Relaxed point defects in Mg3V2O8 (Cmce)

Each is one defect in a periodic cell, named by the atoms that it adds and removes. Nearby atoms may have rearranged, and its site needn't be the most stable one. Unless it was free, the lattice is the bulk crystal's, which may come from another functional.

Cu in place of one Mg atom (CuMg47O128V32, charge +1, atomic moments summing to 1.9 μB), relaxed in r2SCAN:
208
Lattice="0 11.4376 8.2917 0 11.4376 -8.2917 -12.063 0 8.2917" pbc="T T T"
O 0 11.478 -6.309
O -3.006 11.465 -6.184
O -0.001 8.584 -6.024
V 0 10.05 -5.146
O -1.382 10.088 -4.16
O -1.382 12.764 -4.163
Mg 0 5.719 -4.146
Mg -3.02 11.443 -4.135
V 0.001 12.806 -3.161
O -3.015 8.565 -2.268
O 0 14.275 -2.278
O 0 5.69 -2.11
Mg -4.524 9.887 -2.07
Mg -1.51 9.886 -2.066
O -3.015 11.402 -2.109
Mg -4.526 15.605 -2.074
Mg -1.51 15.602 -2.076
O 0 17.116 -2.109
O -3.017 5.685 -2.035
O -6.044 11.402 -2.031
O 0 11.402 -2.043
O -3.015 17.123 -2.038
O -6.032 8.567 -1.876
O 0 8.568 -1.884
O -3.017 14.28 -1.885
O -0.001 19.984 -1.893
V -6.035 7.094 -0.991
V -0.001 7.1 -0.992
V -9.083 12.8 -0.999
V -3.019 12.813 -0.993
V -0.001 18.522 -0.992
Cu 0 0 0
O -1.388 4.372 0.001
Mg -3.018 5.724 0.002
O -7.425 7.067 -0.001
O -4.648 7.062 0
O -1.387 7.064 0
O -10.522 10.125 0.007
O -7.709 10.105 0.002
O -4.408 10.094 0.004
O -1.628 10.094 0.006
Mg -6.035 11.438 0
Mg 0 11.438 0
O -10.522 12.751 -0.008
O -7.71 12.771 -0.002
O -4.409 12.781 -0.005
O -1.629 12.781 -0.005
O -7.423 15.808 0.001
O -4.647 15.813 0
O -1.386 15.812 0
Mg -3.019 17.151 -0.002
O -1.39 18.504 -0.001
V 0.001 4.353 0.992
V -9.084 10.075 0.997
V -3.018 10.062 0.993
V -6.034 15.781 0.991
V 0.001 15.776 0.992
O 0.001 2.891 1.893
O -9.066 8.606 1.87
O -3.017 8.595 1.885
O -6.031 14.309 1.876
O 0 14.307 1.884
O -2.998 20.044 1.871
O -3.015 5.753 2.038
O -6.045 11.473 2.031
O 0 11.474 2.043
O -3.018 17.19 2.035
Mg -4.527 1.56 2.083
Mg -1.495 1.575 2.071
O -6.03 5.751 2.11
O 0.001 5.759 2.109
Mg -10.555 7.246 2.074
Mg -7.541 7.266 2.07
Mg -4.526 7.27 2.074
Mg -1.51 7.273 2.075
O -9.057 11.465 2.107
O -3.014 11.473 2.109
Mg -10.566 13.011 2.069
Mg -7.536 12.998 2.083
Mg -4.524 12.987 2.07
Mg -1.51 12.989 2.066
O -6.032 17.188 2.11
O 0 17.185 2.11
Mg -4.522 18.704 2.07
Mg -1.508 18.684 2.074
O -3.013 2.869 2.253
O -6.04 8.596 2.261
O 0 8.6 2.277
O -9.05 14.307 2.253
O -3.016 14.311 2.268
O -6.024 20.034 2.261
V -3.016 4.342 3.149
V -9.048 15.779 3.149
V -9.048 4.343 3.155
V -6.037 10.064 3.151
V -0.001 10.07 3.161
V -3.016 15.78 3.155
V -6.027 21.501 3.151
O -10.436 4.373 4.147
O -7.663 4.373 4.148
O -4.402 4.372 4.14
O -1.63 4.373 4.14
Mg -6.032 5.719 4.146
Mg 0 5.719 4.146
O -10.435 7.064 4.145
O -7.662 7.065 4.143
O -10.681 10.088 4.132
O -7.424 10.096 4.141
O -4.646 10.095 4.14
Mg -3.02 11.432 4.135
O -10.681 12.764 4.129
O -10.434 15.81 4.14
O -7.662 15.81 4.14
O -4.401 15.81 4.149
O -1.628 15.811 4.147
Mg -6.031 17.156 4.146
O -4.4 18.502 4.144
O -1.627 18.502 4.145
O -7.417 21.532 4.14
O -4.639 21.533 4.141
O -7.424 1.342 4.15
O -4.646 1.343 4.151
O -4.401 7.065 4.151
O -1.629 7.065 4.151
O -1.382 10.111 4.163
Mg -9.043 11.443 4.156
O -7.417 12.78 4.151
O -4.639 12.78 4.15
O -1.382 12.787 4.16
O -10.433 18.502 4.152
O -7.661 18.503 4.151
V -6.036 1.374 5.141
V -9.047 7.095 5.137
V -3.015 7.096 5.143
V -6.026 12.811 5.141
V 0 12.825 5.146
V -9.047 18.533 5.143
V -3.015 18.532 5.137
O -6.039 2.842 6.031
O -9.047 8.565 6.023
O -3.013 8.568 6.039
O -6.023 14.279 6.031
O 0.001 14.291 6.024
O -9.05 20.006 6.039
Mg -10.554 4.192 6.218
Mg -7.541 4.171 6.221
O -6.031 5.687 6.182
Mg -10.552 9.886 6.226
Mg -7.539 9.888 6.221
Mg -4.527 9.877 6.208
Mg -1.496 9.864 6.223
O -9.049 11.402 6.182
O -3.006 11.41 6.185
Mg -10.553 15.603 6.216
Mg -7.537 15.605 6.217
Mg -4.522 15.609 6.222
Mg -1.508 15.629 6.218
O -6.032 17.124 6.182
Mg -10.567 21.3 6.221
Mg -7.536 21.316 6.208
O -9.045 5.685 6.256
O -6.018 11.402 6.261
O 0 11.397 6.309
O -9.048 17.122 6.254
O -9.065 2.832 6.42
O -6.031 8.567 6.415
O -9.045 14.28 6.406
O -2.997 14.269 6.422
V -6.029 7.094 7.301
V -9.045 12.813 7.299
V -2.979 12.8 7.294
O -10.673 4.372 8.292
Mg -9.044 5.724 8.293
O -10.677 7.063 8.291
O -7.416 7.063 8.292
O -4.64 7.067 8.291
O -10.433 10.095 8.297
O -7.654 10.094 8.296
O -4.353 10.105 8.294
O -1.541 10.124 8.3
Mg -6.028 11.438 8.292
O -10.435 12.781 8.286
O -7.655 12.781 8.287
O -4.353 12.771 8.289
O -1.541 12.75 8.285
O -10.676 15.811 8.292
O -7.414 15.813 8.292
O -4.638 15.808 8.292
Mg -9.045 17.151 8.29
O -10.675 18.503 8.291
V -9.044 10.062 9.285
V -2.98 10.075 9.291
V -6.028 15.781 9.283
O -9.045 8.595 10.177
O -6.031 14.309 10.168
O -9.048 5.753 10.33
O -6.018 11.473 10.322
O -9.046 17.19 10.327
Mg -10.553 7.273 10.367
Mg -7.537 7.27 10.366
O -9.048 11.474 10.401
Mg -10.553 12.989 10.358
Mg -7.539 12.988 10.362
O -9.048 14.311 10.56
Mg -9.043 11.432 12.427
O -10.681 10.112 12.454
O -10.681 12.787 12.452
O -9.056 11.41 14.476

Cu in place of one Mg atom (CuMg47O128V32, atomic moments summing to 1 μB), relaxed in r2SCAN:
208
Lattice="0 11.4376 8.2917 0 11.4376 -8.2917 -12.063 0 8.2917" pbc="T T T"
O -0.002 11.464 -6.336
O -3.022 11.477 -6.182
O -1.378 10.099 -4.17
Mg -3.017 11.443 -4.154
O -1.38 12.774 -4.172
Mg 0 5.719 -4.146
V -0.001 12.812 -3.17
O -3.012 8.57 -2.271
O 0 14.28 -2.279
O -0.002 5.687 -2.111
Mg -4.521 9.89 -2.074
Mg -1.505 9.891 -2.082
O -3.01 11.406 -2.118
Mg -4.522 15.606 -2.073
Mg -1.507 15.607 -2.075
O -0.001 17.122 -2.11
O -3.019 5.692 -2.036
O -6.026 11.405 -2.037
O 0 11.407 -2.045
O -3.014 17.122 -2.035
O -6.027 8.563 -1.884
O 0 8.566 -1.887
O -3.013 14.282 -1.882
O -0.002 20.004 -1.874
V -6.03 7.095 -0.993
V -0.001 7.098 -0.995
V -9.035 12.812 -1.001
V -3.012 12.812 -0.993
V -0.001 18.531 -0.992
Cu 0 0.001 0
O -1.386 4.379 0.001
Mg -3.016 5.72 0
O -7.417 7.06 -0.002
O -4.643 7.063 -0.002
O -1.388 7.066 -0.003
O -10.389 10.065 0.015
O -7.629 10.085 0.003
O -4.394 10.096 0.001
O -1.625 10.094 -0.001
Mg -6.024 11.438 -0.001
Mg 0 11.438 0
O -10.431 12.777 -0.023
O -7.652 12.781 -0.003
O -4.398 12.781 -0.001
O -1.627 12.781 0.001
O -7.418 15.814 0.003
O -4.643 15.811 0.002
O -1.386 15.81 0.002
Mg -3.016 17.155 -0.001
O -1.389 18.499 -0.001
V 0.001 4.344 0.992
V -9.013 10.052 1.004
V -3.01 10.063 0.994
V -6.03 15.78 0.994
V 0.001 15.777 0.994
O -9.033 8.581 1.897
O -3.011 8.593 1.882
O -6.029 14.309 1.881
O 0 14.309 1.887
O -3.018 20.026 1.887
Mg -1.513 1.55 2.035
O -3.014 5.753 2.036
O -6.027 11.47 2.036
O -0.001 11.468 2.045
Mg -10.549 12.98 2.036
O -3.019 17.186 2.035
Mg -4.528 1.551 2.071
O -6.028 5.751 2.112
O 0.001 5.753 2.11
Mg -10.546 7.261 2.072
Mg -7.533 7.26 2.074
Mg -4.52 7.268 2.074
Mg -1.506 7.268 2.075
O -9.043 11.478 2.108
O -3.009 11.469 2.117
Mg -7.539 12.987 2.072
Mg -4.521 12.984 2.075
Mg -1.505 12.984 2.082
O -6.033 17.19 2.109
Mg -4.526 18.704 2.072
Mg -1.513 18.698 2.072
O -3.018 2.876 2.26
O -12.061 8.579 2.266
O -6.028 8.59 2.267
O 0 8.595 2.279
O -9.048 14.313 2.257
O -3.013 14.307 2.27
O -6.033 20.029 2.264
V -12.061 10.058 3.123
V -9.05 15.78 3.15
V -9.047 4.34 3.156
V -3.015 4.343 3.152
V -6.03 10.061 3.153
V 0.001 10.063 3.17
V -3.017 15.779 3.154
V -6.032 21.499 3.153
O -7.42 1.342 4.15
O -4.646 1.347 4.147
O -10.435 4.374 4.146
O -7.659 4.374 4.145
O -4.402 4.374 4.144
O -1.627 4.374 4.142
Mg -6.028 5.718 4.147
Mg 0 5.719 4.146
O -10.434 7.061 4.147
O -7.657 7.06 4.15
O -10.683 10.098 4.122
O -7.419 10.095 4.142
O -4.645 10.091 4.144
Mg -9.046 11.443 4.137
O -10.684 12.773 4.121
O -7.419 12.785 4.148
O -4.644 12.78 4.15
O -10.437 15.811 4.141
O -7.662 15.812 4.141
O -4.406 15.814 4.142
O -1.629 15.814 4.144
Mg -6.035 17.157 4.145
O -10.436 18.501 4.15
O -7.661 18.501 4.148
O -4.405 18.501 4.147
O -1.628 18.501 4.146
O -7.418 21.528 4.145
O -4.643 21.533 4.142
O -4.401 7.063 4.151
O -1.627 7.064 4.15
O -1.379 10.102 4.171
Mg -3.017 11.432 4.154
O -1.38 12.778 4.169
V -6.031 1.376 5.139
V -9.046 7.096 5.137
V -3.013 7.096 5.142
V -6.033 12.814 5.139
V -9.048 18.532 5.14
V -3.017 18.535 5.136
V -0.002 12.816 5.168
O -6.03 2.846 6.027
O -9.05 8.568 6.022
O -3.015 8.562 6.035
O -6.035 14.285 6.025
O -0.002 14.296 6.026
O -9.045 19.999 6.031
Mg -10.55 4.177 6.22
Mg -7.537 4.17 6.22
O -6.031 5.685 6.182
Mg -10.558 9.891 6.209
Mg -7.542 9.891 6.216
Mg -4.525 9.888 6.219
O -9.054 11.406 6.174
O -3.021 11.397 6.183
Mg -10.557 15.607 6.217
Mg -7.543 15.607 6.217
Mg -4.53 15.614 6.217
Mg -1.517 15.614 6.219
O -6.035 17.124 6.18
Mg -7.535 21.324 6.221
O -9.045 5.689 6.257
Mg -1.514 9.895 6.257
O -6.036 11.404 6.255
O -9.049 17.122 6.256
Mg -10.551 21.325 6.256
O -9.045 2.848 6.405
O -6.034 8.566 6.41
O -9.052 14.282 6.409
O -3.03 14.294 6.395
V -6.033 7.095 7.298
V -9.054 12.812 7.298
V -3.05 12.823 7.288
O -10.674 4.376 8.292
Mg -9.047 5.72 8.292
O -10.678 7.065 8.289
O -7.421 7.064 8.289
O -4.646 7.061 8.289
O -10.437 10.094 8.29
O -7.665 10.094 8.293
O -4.412 10.093 8.295
O -1.633 10.097 8.315
Mg -6.04 11.437 8.292
O -10.439 12.781 8.293
O -7.669 12.779 8.29
O -4.434 12.79 8.288
O -1.674 12.809 8.276
O -10.676 15.809 8.294
O -7.42 15.812 8.293
O -4.646 15.815 8.294
Mg -9.047 17.155 8.291
O -10.677 18.496 8.291
V -9.052 10.063 9.285
V -3.029 10.063 9.293
V -6.033 15.78 9.285
O -12.061 2.871 10.165
O -9.051 8.593 10.174
O -6.037 14.312 10.175
O -9.049 5.753 10.327
O -6.037 11.47 10.329
O -9.044 17.183 10.328
Mg -10.557 7.269 10.366
Mg -7.542 7.268 10.365
O -9.054 11.469 10.409
Mg -10.559 12.984 10.374
Mg -7.542 12.985 10.366
O -12.061 17.188 10.402
O -9.051 14.305 10.563
Mg -9.047 11.432 12.445
O -10.683 10.101 12.463
O -10.685 12.777 12.462
O -9.041 11.398 14.473
O -12.062 11.41 14.627

Mn in place of one V atom (Mg18MnO48V11, charge +2), relaxed in r2SCAN:
78
Lattice="6.0315 0 -8.2917 -3.0157 -5.7188 -8.2917 -3.0157 5.7188 -8.2917" pbc="T T T"
O 0.006 0.091 -22.81
V 0.003 -1.332 -21.703
O 1.385 -1.257 -20.694
O 1.308 1.417 -20.623
Mn 0.004 1.454 -19.695
O -2.983 -0.046 -18.729
O 0.003 0.145 -18.694
Mg -1.583 -1.623 -18.648
Mg 1.584 -1.626 -18.645
O -0.004 -2.827 -18.484
V -2.981 1.359 -17.606
O 1.403 -4.374 -16.653
O -1.615 -1.348 -16.6
O 1.617 -1.349 -16.597
O -1.599 1.314 -16.601
O 1.58 1.326 -16.598
O 1.395 4.376 -16.585
Mg 0.001 -0.055 -16.496
V -3.007 -1.376 -15.597
V 3.006 -1.37 -15.589
O 3.011 -2.849 -14.7
O -0.001 2.886 -14.692
Mg 1.493 -4.163 -14.641
Mg -4.506 1.561 -14.642
O -3.034 0.036 -14.471
O 0.007 0.011 -14.499
O 3.005 0.04 -14.481
Mg -1.508 1.559 -14.506
Mg 1.503 1.56 -14.503
O 0.032 -2.867 -14.303
O -3.044 2.853 -14.316
O 3.013 2.911 -14.269
V 0.042 -1.404 -13.404
O -1.601 -4.401 -12.45
Mg -2.914 -0.109 -12.456
Mg -0.1 5.606 -12.469
O -1.34 -1.396 -12.412
O 1.436 -1.386 -12.407
Mg 3.013 0.008 -12.447
O -1.418 1.321 -12.443
O 1.366 1.335 -12.424
O -1.68 4.328 -12.439
O 1.636 4.464 -12.405
O 1.715 -4.304 -12.33
V -0.033 1.356 -11.45
O -2.965 -2.902 -10.562
O -0.052 2.821 -10.559
O 3.015 -2.902 -10.522
Mg 4.562 -1.459 -10.359
O -3.044 -0.042 -10.417
O 3.01 -0.036 -10.41
Mg -1.543 4.131 -10.357
Mg -1.478 -1.583 -10.336
Mg 1.468 -1.45 -10.343
O -0.027 -0.035 -10.313
O 0.066 -2.885 -10.19
O -3.078 2.831 -10.182
V -3.049 1.364 -9.287
V 3.011 1.398 -9.317
O -1.375 -4.384 -8.354
O -1.637 -1.35 -8.28
O 1.633 -1.335 -8.288
Mg -0.022 0.018 -8.278
O -1.668 1.35 -8.29
O 1.645 1.355 -8.306
O -1.383 4.369 -8.287
Mg -2.997 5.708 -8.305
V 3.022 -1.372 -7.301
O 0.006 2.88 -6.412
O -0.01 0.02 -6.247
O 3.047 0.047 -6.181
Mg -1.51 1.56 -6.213
Mg 1.513 1.552 -6.217
V -0.045 -1.392 -5.142
O -1.434 -1.381 -4.136
O -1.37 1.335 -4.139
V 0.029 1.354 -3.166
O 0.025 -0.049 -2.044

Mn in place of one V atom (Mg18MnO48V11, charge -2, atomic moments summing to 3.8 μB), loosely relaxed in r2SCAN:
78
Lattice="6.0315 0 -8.2917 -3.0157 -5.7188 -8.2917 -3.0157 5.7188 -8.2917" pbc="T T T"
O 0.002 0.011 -22.853
V 0.009 -1.374 -21.715
O 1.407 -1.415 -20.749
Mn -0.014 1.421 -19.8
Mg -1.455 -1.512 -18.657
Mg 1.465 -1.519 -18.655
O -3.043 -0.032 -18.671
O 0.004 -2.936 -18.47
O 0.017 -0.194 -18.541
V -3.02 1.381 -17.57
O -1.645 -1.381 -16.571
Mg -0.002 0.013 -16.631
O -1.64 1.346 -16.574
O 1.648 1.344 -16.571
O 1.384 4.38 -16.578
O 1.393 -4.375 -16.548
O 1.663 -1.362 -16.549
V -3.029 -1.401 -15.595
V 3.047 -1.377 -15.578
O 3.043 -2.843 -14.701
O 0 2.858 -14.705
O 0 0.045 -14.573
O -2.969 0.003 -14.501
O 3.027 0.039 -14.458
Mg -4.507 1.541 -14.45
Mg -1.507 1.536 -14.516
Mg 1.513 1.544 -14.511
Mg 1.52 -4.153 -14.443
O -0.03 -2.815 -14.371
O -2.976 2.903 -14.354
O 3.009 2.871 -14.328
V -0.029 -1.366 -13.455
O 1.467 -4.304 -12.494
O 1.356 -1.308 -12.474
O -4.495 1.295 -12.531
Mg 0.052 -5.652 -12.416
O -1.663 -4.365 -12.434
O -1.407 -1.337 -12.443
Mg -3.05 0.019 -12.437
Mg 3.019 -0.022 -12.425
O -1.347 1.349 -12.443
O 1.414 1.351 -12.44
O -1.603 4.39 -12.434
O 1.628 4.362 -12.448
V 0.028 1.387 -11.443
O 0.023 2.861 -10.559
O -3.04 -2.864 -10.545
O 2.958 -2.794 -10.513
Mg 1.494 -1.585 -10.379
Mg 4.48 -1.619 -10.371
Mg -1.525 -1.535 -10.367
O -2.983 -0.039 -10.384
O 3.013 -0.019 -10.395
Mg -1.498 4.185 -10.366
O 0.007 -0.029 -10.331
O -0.049 -2.861 -10.152
O -2.992 2.852 -10.166
V -3.013 1.375 -9.29
V 3.018 1.354 -9.255
O -1.385 -4.382 -8.273
O -1.599 -1.34 -8.291
O 1.615 -1.333 -8.279
Mg 0.006 0.004 -8.292
Mg 6.023 0 -8.283
O -1.624 1.339 -8.294
O 1.606 1.343 -8.281
O -1.408 4.368 -8.299
V 3.008 -1.385 -7.3
O -0.012 2.85 -6.4
O -0.003 0.043 -6.255
O 2.986 0.014 -6.191
Mg -1.518 1.547 -6.212
Mg 1.506 1.542 -6.219
V 0.027 -1.371 -5.14
O -1.364 -1.331 -4.156
O -1.409 1.343 -4.138
V -0.024 1.383 -3.142
O -0.014 -0.027 -2.032

Mn in place of one V atom (Mg18MnO48V11, charge -1, atomic moments summing to 2.9 μB), relaxed in r2SCAN:
78
Lattice="6.0315 0 -8.2917 -3.0157 -5.7188 -8.2917 -3.0157 5.7188 -8.2917" pbc="T T T"
O -0.001 0.018 -22.853
V -0.003 -1.373 -21.72
O 1.413 1.366 -20.777
O 1.39 -1.364 -20.739
Mn -0.002 1.377 -19.757
Mg 1.469 -1.528 -18.651
O -3.029 -0.032 -18.68
Mg -1.474 -1.531 -18.647
O -0.006 -0.154 -18.552
O 0 -2.925 -18.472
V -3.022 1.378 -17.572
O 1.388 -4.381 -16.569
O -1.646 -1.364 -16.553
O 1.645 -1.354 -16.561
Mg -0.002 0.009 -16.609
O -1.643 1.346 -16.573
O 1.643 1.349 -16.573
O 1.388 4.37 -16.585
V -3.031 -1.381 -15.575
V 3.034 -1.371 -15.589
O 3.026 -2.838 -14.711
O 0 2.864 -14.705
O -0.002 0.039 -14.559
Mg 1.52 -4.159 -14.482
O -3.012 0.034 -14.47
O 3.022 0.039 -14.465
Mg -1.509 1.54 -14.509
Mg 1.512 1.547 -14.509
Mg -4.528 1.556 -14.481
O -0.015 -2.837 -14.332
O -2.996 2.887 -14.331
O 3.016 2.871 -14.322
V -0.019 -1.369 -13.441
O 1.602 -4.361 -12.486
O 1.369 -1.33 -12.455
Mg 0.048 -5.683 -12.425
O -1.635 -4.368 -12.431
O -1.405 -1.329 -12.446
Mg -3.068 0.04 -12.424
Mg 3.017 -0.011 -12.434
O 1.393 1.344 -12.438
O -1.38 1.352 -12.431
O 1.62 4.35 -12.448
O -1.607 4.387 -12.44
V 0.009 1.382 -11.442
O -3.033 -2.864 -10.554
O 3.016 -2.858 -10.556
O 0.015 2.851 -10.553
Mg 1.518 -1.59 -10.383
Mg 4.513 -1.586 -10.38
Mg -1.519 -1.539 -10.371
O -3.005 -0.03 -10.392
O 3.016 -0.042 -10.403
Mg -1.495 4.181 -10.365
O 0.006 -0.031 -10.333
O -0.022 -2.869 -10.169
O -2.994 2.853 -10.169
V -3.014 1.38 -9.285
V 3.015 1.351 -9.273
O -1.392 -4.375 -8.285
O -1.611 -1.341 -8.296
O 1.631 -1.346 -8.293
Mg 0.007 -0.003 -8.297
Mg 6.026 -0.002 -8.29
O -1.623 1.34 -8.294
O 1.617 1.338 -8.287
O -1.396 4.373 -8.289
V 3.017 -1.382 -7.3
O -0.009 2.865 -6.396
O 0.005 0.038 -6.26
O 3.007 0.023 -6.187
Mg -1.513 1.547 -6.217
Mg 1.507 1.546 -6.219
V 0.022 -1.37 -5.141
O -1.367 -1.329 -4.158
O -1.392 1.344 -4.142
V -0.007 1.383 -3.148
O -0.006 -0.028 -2.036

Mn in place of one V atom (Mg48MnO128V31, charge +1, atomic moments summing to 1 μB), relaxed in r2SCAN:
208
Lattice="0 11.4376 8.2917 0 11.4376 -8.2917 -12.063 0 8.2917" pbc="T T T"
O -2.996 11.484 -6.167
O -0.001 11.501 -6.245
O 0.001 8.617 -6
V -0.001 10.092 -5.134
Mg 0 5.72 -4.147
O -1.389 10.155 -4.139
Mg -3.082 11.391 -4.149
O -1.342 12.82 -4.073
Mn -0.001 12.851 -3.132
O -3.036 8.558 -2.269
O -0.01 14.257 -2.259
O 0 5.697 -2.109
Mg -4.542 9.877 -2.067
Mg -1.546 9.857 -2.077
O -3.008 11.399 -2.121
O -0.001 11.498 -2.095
Mg -4.528 15.604 -2.066
Mg -1.537 15.653 -2.065
O -0.001 17.107 -2.111
O -3.015 5.682 -2.039
O -6.034 11.401 -2.036
O -3.024 17.126 -2.032
O -6.043 8.559 -1.878
O 0 8.599 -1.888
O -3.001 14.281 -1.892
O 0 19.996 -1.879
V -6.033 7.089 -0.991
V -0.001 7.11 -1.004
V -9.047 12.81 -1.003
V -3.01 12.812 -1
V -0.001 18.528 -0.991
O -1.384 4.373 0.002
Mg -3.016 5.715 -0.003
O -7.419 7.061 0.002
O -4.642 7.058 -0.004
O -1.384 7.065 -0.011
O -10.439 10.091 0.008
O -7.666 10.094 0.005
O -4.395 10.1 0
O -1.613 10.106 -0.021
Mg -6.034 11.438 -0.001
O -10.444 12.776 -0.021
O -7.668 12.776 0
O -4.396 12.783 -0.011
O -1.619 12.778 -0.014
O -7.421 15.807 0.004
O -4.644 15.808 0.003
O -1.387 15.815 -0.003
Mg -3.024 17.161 0.007
O -1.386 18.503 0.001
V -9.051 10.064 0.996
V -3.004 10.064 0.982
V -6.033 15.776 0.994
V 0 15.786 0.992
O -9.048 8.598 1.888
O -3.01 8.593 1.866
O -6.033 14.306 1.882
O 0 14.316 1.875
O -3.014 20.038 1.889
Mg -1.511 1.561 2.01
O -3.007 5.74 2.04
O -6.03 11.466 2.035
O 0.001 11.475 2.041
Mg -10.55 12.991 2.01
O -3.017 17.192 2.038
Mg -4.525 1.549 2.073
O -6.025 5.747 2.11
O 0.001 5.751 2.106
Mg -10.552 7.268 2.077
Mg -7.535 7.265 2.071
Mg -4.519 7.263 2.068
Mg -1.505 7.269 2.069
O -9.064 11.479 2.124
O -3.011 11.468 2.101
Mg -7.537 12.985 2.074
Mg -4.522 12.987 2.072
Mg -1.507 12.992 2.075
O -6.036 17.185 2.11
O 0.001 17.197 2.109
Mg -4.528 18.705 2.073
Mg -1.51 18.706 2.077
O -3.004 2.86 2.288
O -6.022 8.589 2.256
O 0.001 8.593 2.259
O -9.061 14.292 2.289
O -3.016 14.31 2.26
O -6.04 20.028 2.256
V -6.015 10.054 3.148
V -9.045 4.341 3.151
V -3.003 4.34 3.162
V 0.001 10.059 3.153
V -9.059 15.776 3.16
V -3.018 15.779 3.151
O -7.419 1.339 4.147
O -4.64 1.338 4.147
O -10.434 4.379 4.141
O -7.658 4.371 4.143
O -4.39 4.373 4.148
Mg -6.03 5.715 4.145
Mg 0.001 5.721 4.143
O -10.435 7.074 4.149
O -7.657 7.056 4.142
O -4.403 7.062 4.143
O -1.631 7.05 4.145
O -4.629 10.087 4.137
O -1.387 10.087 4.142
Mg -8.977 11.382 4.14
Mg -3.009 11.436 4.141
O -7.422 12.772 4.147
O -4.643 12.776 4.148
O -1.387 12.781 4.146
O -7.674 15.81 4.147
O -4.405 15.809 4.143
O -1.63 15.817 4.141
Mg -6.033 17.153 4.145
O -10.432 18.489 4.145
O -7.659 18.499 4.143
O -4.405 18.495 4.143
O -1.626 18.512 4.149
O -7.432 21.525 4.136
O -4.662 21.512 4.149
O -1.611 4.352 4.159
O -7.399 10.071 4.15
O -10.676 10.152 4.158
O -10.722 12.801 4.229
O -10.45 15.792 4.155
V -6.032 1.372 5.138
V -9.041 7.085 5.134
V -3.019 7.095 5.136
V -6.03 12.809 5.137
V 0.001 12.814 5.136
V -9.044 18.532 5.136
V -3.02 18.524 5.134
O -6.03 2.84 6.025
O -9.024 8.556 6.025
O -3.012 8.563 6.026
O -6.033 14.278 6.024
O 0.001 14.284 6.025
O -9.05 19.999 6.026
Mg -10.554 4.168 6.214
Mg -7.538 4.168 6.218
O -6.032 5.683 6.181
Mg -10.514 9.852 6.219
Mg -7.519 9.877 6.226
Mg -4.517 9.886 6.216
Mg -1.506 9.887 6.215
O -9.057 11.399 6.169
O -3.016 11.402 6.178
O 0.001 11.398 6.248
Mg -10.531 15.648 6.221
Mg -7.536 15.604 6.225
Mg -4.525 15.606 6.218
Mg -1.508 15.606 6.214
O -6.032 17.12 6.181
Mg -10.556 21.323 6.215
Mg -7.544 21.323 6.215
O -9.047 5.681 6.253
O -6.028 11.401 6.256
O -9.041 17.124 6.258
O -9.045 2.842 6.404
O -6.019 8.559 6.414
O -9.063 14.282 6.4
O -3.018 14.281 6.404
V -6.03 7.09 7.301
V -9.054 12.812 7.291
V -3.017 12.811 7.289
O -10.675 4.372 8.294
Mg -9.046 5.716 8.288
O -10.68 7.065 8.281
O -7.422 7.059 8.288
O -4.645 7.062 8.295
O -10.446 10.107 8.272
O -7.664 10.1 8.292
O -4.394 10.096 8.298
O -1.622 10.092 8.3
Mg -12.061 11.439 8.318
Mg -6.028 11.439 8.291
Mg 0 11.433 8.276
O -10.445 12.781 8.278
O -7.669 12.783 8.28
O -4.396 12.778 8.292
O -1.619 12.778 8.271
O -10.678 15.812 8.285
O -7.418 15.808 8.294
O -4.64 15.807 8.295
Mg -9.041 17.158 8.297
O -10.679 18.501 8.293
V -12.061 4.343 9.284
V -9.056 10.064 9.274
V -3.01 10.067 9.289
V -6.029 15.776 9.285
O -12.059 2.87 10.183
O -9.051 8.593 10.158
O -6.03 14.306 10.173
O -9.055 5.74 10.33
O -6.033 11.468 10.326
O -9.047 17.19 10.329
Mg -10.557 7.269 10.361
Mg -7.543 7.262 10.359
O -9.05 11.468 10.393
Mg -10.555 12.992 10.367
Mg -7.54 12.988 10.364
O -9.047 14.31 10.551
V -6.046 10.056 11.439
O -10.674 10.087 12.433
Mg -9.052 11.436 12.433
O -10.674 12.781 12.438
O -9.047 11.401 14.469
